Relaxed structures from a DFT study of these cases:
- H2O adsorbed on a full inhibitor layer of trimethoxy(propyl)silane (bound by Si(nPr)(OMe)3 + H* → SiC5H13O2* + CH4O; 2.0 per nm²) on amorphous TiO2 with 4.1 OH per nm²
- the reaction C5H13O3Si* + H2O → C5H14O3Si + OH* at a full inhibitor layer of trimethoxy(propyl)silane (bound by Si(nPr)(OMe)3 + H* → SiC5H13O2* + CH4O; 2.0 per nm²) on amorphous TiO2 with 4.1 OH per nm²
- the reaction C5H13O2Si* + H2O → C5H14O3Si + H* at a full inhibitor layer of trimethoxy(propyl)silane (bound by Si(nPr)(OMe)3 + H* → SiC5H13O2* + CH4O; 2.0 per nm²) on amorphous TiO2 with 4.1 OH per nm²

They can include metastable forms and reference structures, such as a clean host or a free molecule. Learned potentials proposed many of the starting structures, and made any amorphous part.

A slab (C10H30O79Si2Ti36), relaxed in r2SCAN+rVV10 with the first 47 atoms held:
157
Lattice="13 0 0 -6.5 11.2583 0 0 0 32.5" pbc="T T F"
O 7.145 3.862 6
O -3.152 5.491 6.403
O 4.19 3.112 6.476
O 3.922 0.177 6.751
Ti 8.773 4.061 6.781
O -2.293 8.465 6.923
O 9.6 2.466 7.042
Ti 5.65 3.967 7.069
Ti -2.344 6.75 7.476
Ti 3.905 1.723 7.724
O 5.365 5.664 7.66
Ti -2.189 10.043 7.885
O -0.652 6.258 7.987
Ti 9.406 1.253 8.396
O 8.118 4.448 8.43
O 4.618 8.38 8.356
O 4.009 11.092 8.418
O 5.609 2.754 8.466
O 7.615 0.843 8.588
O 2.293 1.978 8.579
O -0.467 9.516 8.633
O -3.709 9.711 8.83
Ti 5.281 6.845 9.042
O 4.681 0.531 9.054
O -3.212 6.684 9.059
O 7.301 7.459 9.077
O 1.489 4.777 9.332
O 6.505 10.214 9.358
Ti 4.756 9.804 9.48
Ti 6.247 1.338 9.596
Ti 8.244 5.801 9.605
Ti 0.102 5.889 9.558
Ti -5.104 9.102 9.731
O 9.808 2.031 9.945
O 3.756 6.204 9.909
Ti 1.299 1.832 10.098
Ti 0.307 9.35 10.187
O 2.165 9.78 10.227
O -0.526 1.768 10.281
O 6.402 5.481 10.282
O 0.693 7.411 10.531
Ti 2.87 4.807 10.566
O -1.097 5.112 10.661
O 4.293 3.589 10.766
O 5.373 8.192 10.752
O -0.17 11.157 10.923
O 1.778 0.325 10.963
O 6.781 2.573 11.059
Ti 10.987 1.425 11.199
O 8.903 5.051 11.159
O 1.814 3.075 11.342
O -1.381 8.984 11.289
O 4.401 10.714 11.301
Ti 5.812 4.255 11.444
O -4.365 8.736 11.411
Ti -2.454 4.956 11.841
Ti 2.647 10.147 11.965
O 8.76 0.735 12.142
O 10.683 3.064 12.141
O 1.964 5.513 12.101
Ti 1.515 7.293 12.297
Ti -2.839 8.571 12.341
O 4.703 5.578 12.402
Ti 5.073 7.492 12.356
O 3.125 8.118 12.356
O 0.934 9.358 12.437
O -2.428 6.762 12.552
Ti -0.76 10.422 12.621
Ti 2.123 0.06 12.724
Ti 7.445 1.865 12.684
O -2.712 10.601 12.746
O 6.82 6.994 12.966
O 11.89 1.201 13.065
Ti 1.847 3.37 13.207
O 6.379 3.863 13.297
O 6.252 0.752 13.457
O -5.657 10.286 13.496
O 2.068 1.613 13.602
O 5.396 8.895 13.556
O -2.254 4.737 13.802
Ti 5.376 10.78 13.849
Ti -1.483 2.992 13.878
O 0.228 3.689 13.921
O 0.509 6.904 13.866
H 0.263 5.971 13.979
Ti 7.294 8.337 14.037
O -1.151 9.168 13.978
O 3.447 10.487 13.996
O -3.79 8.172 14.069
O 8.385 2.559 14.158
O 3.254 3.948 14.207
Ti 4.772 4.898 14.219
Ti -2.942 6.431 14.444
O 4.313 6.574 14.777
H 7.123 0.358 14.922
O 8.525 5.597 15.044
Ti 7.511 4.119 15.061
Ti -0.392 8.268 15.326
O 10.766 2.397 15.394
O 1.402 8.832 15.439
O 5.785 11.165 15.52
O 7.835 0.308 15.588
O -1.629 6.855 15.551
Ti 2.709 10.016 15.636
O 5.884 4.557 15.677
O 6.731 7.946 15.703
Ti 9.066 1.823 15.837
H 1.139 2.279 15.911
Ti 5.025 7.52 16.18
O 4.011 8.994 16.398
O 8.188 3.166 16.564
O -5.007 10.487 16.626
Si 0.242 0.242 16.82
O -0.869 9.161 16.844
O 9.718 0.28 16.919
C 0.665 2.035 16.867
H -0.276 2.596 16.888
H 2.284 4.28 16.989
H -3.427 9.35 17.247
H -0.326 9.871 17.199
H -3.097 11.083 17.168
H 10.599 0.211 17.338
C -3.847 10.336 17.436
H 8.115 7.294 17.649
O 5.072 6.633 17.735
H 4.769 3.429 17.792
H -2.941 5.697 17.831
C 1.807 4.016 17.938
H 2.525 1.987 17.976
C 1.565 2.512 18.012
H 0.86 4.558 17.993
O 5.831 11.167 18.144
H 7.677 4.888 18.174
H -2.473 7.333 18.294
H 6.477 9.19 18.383
H -4.084 10.427 18.501
C -3.109 6.488 18.567
C 8.415 6.867 18.612
H 2.45 4.369 18.746
H 6.173 3.072 18.817
C 5.12 3.369 18.826
C 7.524 5.663 18.933
H 4.807 9.523 18.878
C 5.819 9.922 18.857
H 1.109 2.255 18.975
Si 5.707 5.985 19.093
H 4.543 2.61 19.356
H 8.261 7.655 19.359
O 4.933 4.606 19.501
H -2.777 6.11 19.538
H 7.852 5.203 19.876
H 6.159 10.097 19.878
O 5.371 7.081 20.259
C 5.674 6.846 21.625
H 6.752 6.728 21.78
H 5.164 5.952 21.994
H 5.334 7.708 22.199

A slab (C15H44O82Si3Ti36), relaxed in r2SCAN+rVV10 with the first 47 atoms held:
180
Lattice="13 0 0 -6.5 11.2583 0 0 0 32.5" pbc="T T F"
O 7.145 3.862 6
O -3.152 5.491 6.403
O 4.19 3.112 6.476
O 3.922 0.177 6.751
Ti 8.773 4.061 6.781
O -2.293 8.465 6.923
O 9.6 2.466 7.042
Ti 5.65 3.967 7.07
Ti -2.344 6.75 7.476
Ti 3.905 1.723 7.724
O 5.365 5.664 7.66
Ti -2.189 10.043 7.885
O -0.652 6.258 7.987
Ti 9.406 1.253 8.396
O 8.118 4.448 8.43
O 4.618 8.38 8.356
O 4.009 11.092 8.418
O 5.609 2.754 8.466
O 7.615 0.843 8.588
O 2.293 1.978 8.579
O -0.467 9.516 8.633
O -3.709 9.711 8.83
Ti 5.281 6.845 9.042
O 4.681 0.531 9.054
O -3.212 6.684 9.059
O 7.301 7.459 9.077
O 1.489 4.777 9.332
O 6.505 10.214 9.358
Ti 4.756 9.804 9.48
Ti 6.247 1.338 9.596
Ti 8.244 5.801 9.605
Ti 0.101 5.889 9.558
Ti -5.105 9.102 9.731
O 9.809 2.031 9.945
O 3.756 6.204 9.909
Ti 1.299 1.832 10.098
Ti 0.307 9.35 10.187
O 2.165 9.78 10.227
O -0.526 1.768 10.281
O 6.402 5.481 10.282
O 0.693 7.411 10.531
Ti 2.87 4.807 10.566
O -1.097 5.112 10.661
O 4.293 3.589 10.766
O 5.373 8.192 10.752
O -0.17 11.157 10.923
O 1.778 0.325 10.963
O 6.784 2.579 11.062
Ti 10.99 1.419 11.201
O 8.893 5.049 11.16
O 1.809 3.081 11.339
O -1.385 8.984 11.304
O 4.386 10.713 11.29
Ti 5.806 4.263 11.447
O -4.396 8.71 11.408
Ti -2.456 4.95 11.83
Ti 2.659 10.122 11.966
O 8.757 0.706 12.148
O 10.674 3.058 12.137
O 1.971 5.514 12.107
Ti 1.514 7.297 12.293
Ti -2.878 8.563 12.324
O 4.703 5.602 12.378
Ti 5.085 7.52 12.379
O 3.121 8.137 12.351
O 0.921 9.342 12.418
O -2.439 6.768 12.523
Ti -0.769 10.395 12.616
Ti 2.125 0.08 12.734
Ti 7.447 1.832 12.659
O -2.723 10.568 12.761
O 6.826 7.032 12.975
O 11.888 1.193 13.078
Ti 1.863 3.4 13.204
O 6.314 3.876 13.324
O 6.221 0.748 13.442
O -5.674 10.318 13.45
O 2.144 1.645 13.601
O 5.403 8.933 13.574
O -2.168 4.767 13.766
O 0.436 6.861 13.814
Ti -1.466 2.988 13.861
O 0.257 3.674 13.936
H 0.147 5.935 13.886
Ti 5.332 10.801 13.942
Ti 7.313 8.389 14.036
O 8.367 2.581 14.096
O -3.771 8.174 14.055
O -1.102 9.238 14.071
O 3.475 10.544 14.09
O 3.236 4 14.25
Ti 4.764 4.952 14.199
Ti -2.914 6.426 14.423
H 5.053 1.411 14.749
O 4.278 6.657 14.667
H 7.085 0.298 14.993
Ti 7.466 4.144 15.046
O 8.581 5.541 15
O 1.508 8.734 15.218
Ti -0.303 8.221 15.282
H 3.943 2.26 15.354
O 10.75 2.46 15.361
O -1.622 6.867 15.545
O 7.841 0.279 15.604
O 4.796 1.86 15.568
O 5.894 11.193 15.61
O 5.919 4.838 15.657
O 6.776 7.928 15.691
Ti 9.036 1.828 15.757
Ti 2.674 9.95 15.771
H 1.041 2.383 15.869
O -4.66 10.46 16.04
Ti 5.058 7.48 16.119
O 4.118 8.994 16.337
H -2.636 10.754 16.355
O 8.109 3.136 16.512
H -3.224 9.088 16.559
Si 0.65 0.128 16.67
H 0.147 4.573 16.743
C -3.453 10.139 16.735
O 9.893 0.406 16.792
H 10.863 0.407 16.755
C 1.053 1.92 16.859
O -0.549 9.052 16.895
H 2.088 2.006 17.215
H 3.662 3.833 17.44
H 5.995 0.679 17.489
H -0.932 2.46 17.537
H 7.935 6.674 17.569
O 4.951 6.649 17.711
C 0.108 2.679 17.801
C 0.311 4.188 17.755
H 9.66 4.867 17.788
O 1.831 9.655 17.796
H -3.554 10.302 17.814
H 5.238 3.176 17.9
H 7.225 8.879 18.001
H 1.325 4.462 18.06
H -2.668 6.456 18.166
Si 0.18 9.738 18.166
O 6.702 10.893 18.153
C 4.269 3.499 18.288
H 7.208 4.378 18.303
H -0.392 4.695 18.419
C 6.145 0.22 18.471
C 9.612 5.702 18.492
C 8.199 6.274 18.553
H -0.262 6.969 18.618
H 5.605 9.208 18.65
C 6.639 9.553 18.629
H 0.246 2.311 18.821
H 3.778 2.646 18.761
H 3.34 8.631 18.782
H 3.466 10.412 18.816
H 5.156 0.197 18.945
H 8.127 0.973 18.931
C 2.787 9.564 18.882
C 7.151 5.239 18.978
Si 5.386 5.811 19.04
H 6.849 2.132 19.178
H 8.182 7.123 19.245
C 7.105 1.077 19.313
O 4.388 4.534 19.254
H -3.073 5.329 19.471
H 1.243 7.208 19.539
C 0.172 7.434 19.506
O -0.054 8.842 19.507
H 7.033 9.528 19.646
H 2.261 9.58 19.835
H 7.402 4.84 19.971
O 5.103 6.841 20.28
H -0.305 7.013 20.39
C 7.063 0.743 20.798
H 0.793 10.951 20.987
H 6.065 0.929 21.203
H 7.771 1.353 21.362
C 5.255 6.449 21.637
H 4.694 5.534 21.851
H 6.309 6.285 21.885
H 4.871 7.253 22.265

A slab (C15H44O82Si3Ti36), relaxed in r2SCAN+rVV10 with the first 47 atoms held:
180
Lattice="13 0 0 -6.5 11.2583 0 0 0 32.5" pbc="T T F"
O 7.145 3.862 6
O -3.152 5.491 6.403
O 4.19 3.112 6.476
O 3.922 0.177 6.751
Ti 8.773 4.061 6.781
O -2.293 8.465 6.923
O 9.6 2.466 7.042
Ti 5.65 3.967 7.07
Ti -2.344 6.75 7.476
Ti 3.905 1.723 7.724
O 5.365 5.664 7.66
Ti -2.189 10.043 7.885
O -0.652 6.258 7.987
Ti 9.406 1.253 8.396
O 8.118 4.448 8.43
O 4.618 8.38 8.356
O 4.009 11.092 8.418
O 5.609 2.754 8.466
O 7.615 0.843 8.588
O 2.293 1.978 8.579
O -0.467 9.516 8.633
O -3.709 9.711 8.83
Ti 5.281 6.845 9.042
O 4.681 0.531 9.054
O -3.212 6.684 9.059
O 7.301 7.459 9.077
O 1.489 4.777 9.332
O 6.505 10.214 9.358
Ti 4.756 9.804 9.48
Ti 6.247 1.338 9.596
Ti 8.244 5.801 9.605
Ti 0.101 5.889 9.558
Ti -5.105 9.102 9.731
O 9.809 2.031 9.945
O 3.756 6.204 9.909
Ti 1.299 1.832 10.098
Ti 0.307 9.35 10.187
O 2.165 9.78 10.227
O -0.526 1.768 10.281
O 6.402 5.481 10.282
O 0.693 7.411 10.531
Ti 2.87 4.807 10.566
O -1.097 5.112 10.661
O 4.293 3.589 10.766
O 5.373 8.192 10.752
O -0.17 11.157 10.923
O 1.778 0.325 10.963
O 6.78 2.579 11.068
Ti 10.991 1.419 11.2
O 8.892 5.048 11.159
O 1.814 3.084 11.33
O -1.391 8.985 11.3
O 4.384 10.715 11.288
O -4.399 8.709 11.411
Ti 5.804 4.265 11.451
Ti -2.458 4.951 11.83
Ti 2.659 10.121 11.968
O 10.668 3.056 12.137
O 1.967 5.512 12.106
O 8.754 0.705 12.154
Ti 1.509 7.297 12.294
O 3.117 8.134 12.349
Ti -2.878 8.565 12.328
O 4.69 5.598 12.376
Ti 5.076 7.516 12.373
O 0.917 9.341 12.415
O -2.445 6.768 12.526
Ti -0.773 10.397 12.612
Ti 2.123 0.088 12.739
Ti 7.445 1.83 12.665
O -2.725 10.576 12.757
O 6.814 7.014 12.976
O 11.89 1.194 13.08
Ti 1.86 3.418 13.191
O 6.309 3.887 13.333
O 6.217 0.744 13.445
O 5.41 8.936 13.547
O -5.665 10.318 13.465
O 2.13 1.661 13.591
O -2.191 4.763 13.766
O 0.43 6.851 13.81
Ti -1.473 2.992 13.858
O 0.243 3.706 13.891
H 0.148 5.923 13.884
Ti 5.337 10.8 13.939
Ti 7.304 8.379 14.021
O 8.352 2.576 14.109
O -3.781 8.174 14.058
O -1.117 9.224 14.056
O 3.479 10.531 14.082
O 3.232 4.007 14.249
Ti 4.762 4.959 14.199
Ti -2.927 6.424 14.426
O 4.274 6.664 14.667
H 5.135 1.491 14.763
H 7.087 0.284 15.001
O 8.574 5.533 15.01
Ti 7.449 4.143 15.069
O 1.5 8.733 15.198
Ti -0.31 8.215 15.269
H 4.073 2.369 15.415
O 10.741 2.455 15.359
O -1.627 6.862 15.539
O 7.846 0.265 15.606
O 4.955 2.005 15.565
O 5.889 11.179 15.612
H 0.965 2.462 15.733
O 5.919 4.889 15.665
O 6.775 7.955 15.691
Ti 9.031 1.824 15.764
Ti 2.682 9.932 15.758
Ti 5.073 7.449 16.132
O -4.602 10.703 16.057
O 4.119 8.959 16.321
H -2.579 10.904 16.422
O 8.109 3.135 16.526
H 2.042 4.572 16.613
H -3.24 9.265 16.603
Si 0.625 0.27 16.659
H 10.866 0.391 16.738
C 0.78 2.103 16.747
O 9.896 0.386 16.783
C -3.431 10.324 16.78
O -0.551 9.05 16.884
H -0.211 2.492 17.014
H 2.825 2.324 17.427
H 6.032 0.665 17.512
H 8.018 6.751 17.541
C 1.817 4.226 17.627
C 1.828 2.7 17.687
H 9.694 4.896 17.742
O 4.964 6.648 17.75
O 1.846 9.599 17.781
H 0.825 4.604 17.89
H -3.549 10.49 17.856
H 7.284 9.038 18.048
H -2.575 6.472 18.061
Si 0.199 9.706 18.158
O -6.259 11.053 18.164
H 7.22 4.505 18.337
H 2.545 4.676 18.305
C -3.304 5.747 18.429
C 6.231 0.206 18.486
H 4.895 3.299 18.478
C 8.306 6.363 18.524
H -0.317 6.915 18.642
H 5.617 9.36 18.561
C 6.646 9.709 18.627
H 1.635 2.364 18.71
H 3.378 8.577 18.731
H 8.286 0.817 18.824
H 3.471 10.356 18.82
C 2.807 9.494 18.86
H 5.28 0.231 19.032
C 7.243 5.371 19.01
H 7.123 2.085 19.063
C 7.295 1.021 19.242
Si 5.525 6.053 19.16
H 8.337 7.228 19.197
H -2.967 5.386 19.405
H 1.253 7.166 19.444
C 4.68 3.521 19.53
C 0.183 7.393 19.49
O -0.044 8.801 19.492
H 6.953 9.682 19.673
H 3.753 3.02 19.806
O 4.518 4.913 19.761
H 2.285 9.471 19.816
H 7.533 4.966 19.99
H 5.491 3.123 20.145
O 5.437 7.327 20.187
H -0.225 6.984 20.413
C 7.299 0.751 20.741
H 0.948 10.949 20.961
H 6.342 1.033 21.188
H 8.085 1.316 21.246
C 5.808 7.208 21.551
H 6.881 7.015 21.654
H 5.255 6.403 22.044
H 5.577 8.15 22.049

A slab (C15H42O81Si3Ti36), relaxed in r2SCAN+rVV10 with the first 47 atoms held:
177
Lattice="13 0 0 -6.5 11.2583 0 0 0 32.5" pbc="T T F"
O 7.145 3.862 6
O -3.152 5.491 6.403
O 4.19 3.112 6.476
O 3.922 0.177 6.751
Ti 8.773 4.061 6.781
O -2.293 8.465 6.923
O 9.6 2.466 7.042
Ti 5.65 3.967 7.07
Ti -2.344 6.75 7.476
Ti 3.905 1.723 7.724
O 5.365 5.664 7.66
Ti -2.189 10.043 7.885
O -0.652 6.258 7.987
Ti 9.406 1.253 8.396
O 8.118 4.448 8.43
O 4.618 8.38 8.356
O 4.009 11.092 8.418
O 5.609 2.754 8.466
O 7.615 0.843 8.588
O 2.293 1.978 8.579
O -0.467 9.516 8.633
O -3.709 9.711 8.83
Ti 5.281 6.845 9.042
O 4.681 0.531 9.054
O -3.212 6.684 9.059
O 7.301 7.459 9.077
O 1.489 4.777 9.332
O 6.505 10.214 9.358
Ti 4.756 9.804 9.48
Ti 6.247 1.338 9.596
Ti 8.244 5.801 9.605
Ti 0.101 5.889 9.558
Ti -5.105 9.102 9.731
O 9.809 2.031 9.945
O 3.756 6.204 9.909
Ti 1.299 1.832 10.098
Ti 0.307 9.35 10.187
O 2.165 9.78 10.227
O -0.526 1.768 10.281
O 6.402 5.481 10.282
O 0.693 7.411 10.531
Ti 2.87 4.807 10.566
O -1.097 5.112 10.661
O 4.293 3.589 10.766
O 5.373 8.192 10.752
O -0.17 11.157 10.923
O 1.778 0.325 10.963
O 6.78 2.57 11.056
Ti 10.988 1.416 11.202
O 8.892 5.046 11.159
O 1.819 3.079 11.335
O -1.39 8.99 11.283
O 4.39 10.705 11.305
Ti 5.812 4.256 11.44
O -4.363 8.719 11.399
Ti -2.461 4.955 11.832
Ti 2.643 10.134 11.971
O 8.753 0.72 12.14
O 10.688 3.062 12.123
O 1.975 5.524 12.096
Ti 1.506 7.293 12.294
Ti -2.848 8.568 12.333
O 4.722 5.586 12.401
Ti 5.071 7.501 12.366
O 3.115 8.126 12.357
O 0.913 9.355 12.418
O -2.438 6.763 12.54
Ti -0.777 10.432 12.607
Ti 2.089 0.045 12.732
Ti 7.44 1.847 12.673
O -2.727 10.597 12.754
O 6.826 7.026 12.959
O 11.867 1.188 13.083
Ti 1.842 3.358 13.192
O 6.377 3.856 13.297
O -5.745 10.259 13.362
O 6.243 0.745 13.465
O 1.99 1.603 13.604
O 5.35 8.871 13.622
O -2.264 4.74 13.783
O 0.426 6.832 13.811
Ti -1.472 2.995 13.852
O 0.225 3.745 13.882
H 0.168 5.897 13.883
Ti 5.311 10.769 13.906
Ti 7.292 8.365 14.033
O -1.159 9.17 13.991
O 8.406 2.559 14.114
O -3.797 8.172 14.057
O 3.447 10.533 14.073
O 3.283 3.906 14.155
Ti 4.785 4.873 14.211
Ti -2.957 6.423 14.43
O 4.314 6.544 14.771
H 7.104 0.322 14.988
O 8.517 5.582 15.038
Ti 7.513 4.099 15.056
Ti -0.344 8.207 15.232
O 1.466 8.734 15.181
O 10.804 2.433 15.378
O -1.651 6.858 15.543
O 7.843 0.284 15.623
O 5.899 11.134 15.576
O 5.885 4.536 15.683
O 6.775 7.934 15.717
Ti 2.639 9.938 15.745
Ti 9.097 1.806 15.768
H 0.536 2.536 15.827
O -4.568 10.666 15.82
H -2.515 10.842 15.938
Ti 5.056 7.5 16.144
H 2.976 2.296 16.191
O 4.073 8.985 16.332
H 1.826 4.568 16.399
H -3.18 9.277 16.431
Si 0.699 0.214 16.541
O 8.197 3.122 16.53
C -3.335 10.354 16.469
H 10.881 0.33 16.747
C 0.901 2.04 16.727
O 9.912 0.359 16.797
O -0.6 9.103 16.822
C 2.314 2.555 17.024
C 2.319 4.066 17.236
H 3.328 4.472 17.316
H 6.008 0.705 17.46
H 0.216 2.348 17.527
H -3.331 10.68 17.514
O 4.958 6.655 17.737
O 1.787 9.599 17.771
H 2.72 2.055 17.91
H 7.493 8.936 18.026
H 1.778 4.333 18.148
Si 0.137 9.738 18.11
O -6.053 10.953 18.059
H 7.162 4.545 18.174
H 7.828 6.149 18.21
C 6.196 0.25 18.439
H 5.789 9.274 18.409
C 6.815 9.623 18.539
H 4.966 3.325 18.56
H -0.677 7.002 18.618
H 8.255 0.847 18.75
H 3.301 8.53 18.698
C 7.273 5.424 18.82
C 2.734 9.445 18.856
H 3.407 10.301 18.856
H 5.246 0.291 18.986
H 7.103 2.121 19.022
H 9.237 3.463 19.112
H 10.023 5.034 19.072
Si 5.575 6.091 19.137
C 7.273 1.054 19.186
H 0.973 7.104 19.283
C -0.065 7.424 19.42
O -0.165 8.847 19.442
C 4.683 3.566 19.59
H 7.039 9.622 19.605
C 9.413 4.372 19.692
H 3.701 3.134 19.785
O 4.607 4.962 19.816
H 2.198 9.389 19.803
C 8.093 5.041 20.058
O 5.519 7.363 20.164
H 5.408 3.109 20.269
H -0.425 7.048 20.377
H 9.993 4.107 20.579
C 7.301 0.77 20.682
H 7.51 4.37 20.7
H 8.291 5.935 20.659
H 0.951 10.966 20.89
H 6.354 1.053 21.149
H 8.1 1.328 21.176
C 5.554 7.271 21.578
H 5.008 6.393 21.933
H 6.585 7.218 21.939
H 5.089 8.168 21.99

A slab (C15H42O81Si3Ti36), relaxed in r2SCAN+rVV10 with the first 47 atoms held:
177
Lattice="13 0 0 -6.5 11.2583 0 0 0 32.5" pbc="T T F"
O 7.145 3.862 6
O -3.152 5.491 6.403
O 4.19 3.112 6.476
O 3.922 0.177 6.751
Ti 8.773 4.061 6.781
O -2.293 8.465 6.923
O 9.6 2.466 7.042
Ti 5.65 3.967 7.07
Ti -2.344 6.75 7.476
Ti 3.905 1.723 7.724
O 5.365 5.664 7.66
Ti -2.189 10.043 7.885
O -0.652 6.258 7.987
Ti 9.406 1.253 8.396
O 8.118 4.448 8.43
O 4.618 8.38 8.356
O 4.009 11.092 8.418
O 5.609 2.754 8.466
O 7.615 0.843 8.588
O 2.293 1.978 8.579
O -0.467 9.516 8.633
O -3.709 9.711 8.83
Ti 5.281 6.845 9.042
O 4.681 0.531 9.054
O -3.212 6.684 9.059
O 7.301 7.459 9.077
O 1.489 4.777 9.332
O 6.505 10.214 9.358
Ti 4.756 9.804 9.48
Ti 6.247 1.338 9.596
Ti 8.244 5.801 9.605
Ti 0.101 5.889 9.558
Ti -5.105 9.102 9.731
O 9.809 2.031 9.945
O 3.756 6.204 9.909
Ti 1.299 1.832 10.098
Ti 0.307 9.35 10.187
O 2.165 9.78 10.227
O -0.526 1.768 10.281
O 6.402 5.481 10.282
O 0.693 7.411 10.531
Ti 2.87 4.807 10.566
O -1.097 5.112 10.661
O 4.293 3.589 10.766
O 5.373 8.192 10.752
O -0.17 11.157 10.923
O 1.778 0.325 10.963
O 6.783 2.572 11.054
Ti 10.988 1.416 11.202
O 8.893 5.046 11.159
O 1.818 3.076 11.343
O -1.386 8.987 11.287
O 4.39 10.706 11.302
Ti 5.811 4.256 11.439
O -4.369 8.725 11.403
Ti -2.459 4.952 11.831
Ti 2.647 10.13 11.969
O 8.756 0.716 12.139
O 10.687 3.061 12.127
O 1.977 5.523 12.098
Ti 1.51 7.293 12.293
Ti -2.849 8.566 12.33
O 4.72 5.588 12.395
Ti 5.079 7.505 12.371
O 3.118 8.129 12.356
O 0.916 9.352 12.419
O -2.437 6.762 12.535
Ti -0.772 10.426 12.611
Ti 2.101 0.047 12.726
Ti 7.442 1.842 12.666
O -2.721 10.588 12.756
O 6.83 7.035 12.958
O 11.87 1.189 13.083
Ti 1.856 3.355 13.208
O 6.363 3.854 13.298
O -5.725 10.278 13.393
O 6.242 0.745 13.462
O 2.039 1.6 13.608
O 5.362 8.887 13.614
O -2.234 4.746 13.779
O 0.433 6.839 13.813
Ti -1.467 2.991 13.857
O 0.24 3.711 13.908
H 0.172 5.905 13.89
Ti 5.309 10.776 13.916
Ti 7.304 8.377 14.033
O -1.146 9.18 14.007
O 8.403 2.565 14.102
O -3.785 8.172 14.058
O 3.448 10.537 14.083
O 3.266 3.93 14.204
Ti 4.777 4.89 14.206
Ti -2.942 6.424 14.428
O 4.308 6.573 14.74
H 7.099 0.323 14.975
Ti 7.505 4.109 15.039
O 8.534 5.573 15.023
Ti -0.335 8.207 15.244
O 1.474 8.735 15.198
O 10.791 2.442 15.377
O -1.639 6.852 15.545
O 7.836 0.288 15.613
O 5.876 11.152 15.588
O 5.891 4.588 15.672
O 6.775 7.93 15.702
Ti 9.08 1.812 15.761
H 0.879 2.412 15.813
Ti 2.639 9.947 15.757
O -4.654 10.505 15.935
H -2.596 10.575 15.943
Ti 5.052 7.509 16.127
O 4.073 8.993 16.349
O 8.167 3.124 16.517
Si 0.651 0.139 16.61
C -3.412 10.229 16.578
H -3.31 9.151 16.716
H 10.865 0.349 16.763
O 9.895 0.377 16.803
C 1.002 1.942 16.791
H -0.07 4.542 16.768
O -0.597 9.085 16.84
H 2.061 2.079 17.043
H 6.005 0.691 17.454
H 3.622 3.928 17.502
H 7.949 6.626 17.583
H -3.341 10.719 17.554
H -0.934 2.379 17.661
O 4.991 6.637 17.698
C 0.114 2.655 17.821
C 0.231 4.172 17.753
H 9.654 4.798 17.801
O 1.781 9.636 17.783
H 1.257 4.501 17.936
H 7.305 8.882 17.988
H 5.069 3.092 18.092
Si 0.129 9.738 18.126
O -6.226 10.895 18.11
H -2.66 6.379 18.184
H 7.172 4.345 18.287
C 6.126 0.232 18.442
C 4.13 3.562 18.4
H -0.415 4.646 18.494
C 9.612 5.631 18.507
H -0.344 6.986 18.53
C 8.206 6.217 18.566
H 5.659 9.212 18.572
C 6.693 9.558 18.588
H 0.368 2.3 18.824
H 3.289 8.597 18.753
H 3.399 10.376 18.843
H 5.133 0.235 18.908
H 8.12 0.943 18.904
H 3.501 2.812 18.883
C 2.726 9.521 18.875
C 7.141 5.193 18.98
Si 5.402 5.833 19.053
H 6.867 2.126 19.165
C 7.102 1.064 19.288
O 4.344 4.616 19.326
H 8.195 7.062 19.263
H 9.922 5.253 19.485
H 1.105 7.176 19.548
C 0.044 7.429 19.451
O -0.145 8.842 19.46
H 7.046 9.541 19.621
H 2.189 9.503 19.823
H 7.389 4.773 19.965
O 5.188 6.916 20.261
H -0.5 7.008 20.295
C 7.053 0.715 20.77
H 0.76 10.916 20.946
H 6.061 0.919 21.18
H 7.778 1.302 21.338
C 5.374 6.573 21.626
H 6.396 6.227 21.814
H 4.675 5.79 21.933
H 5.195 7.464 22.228
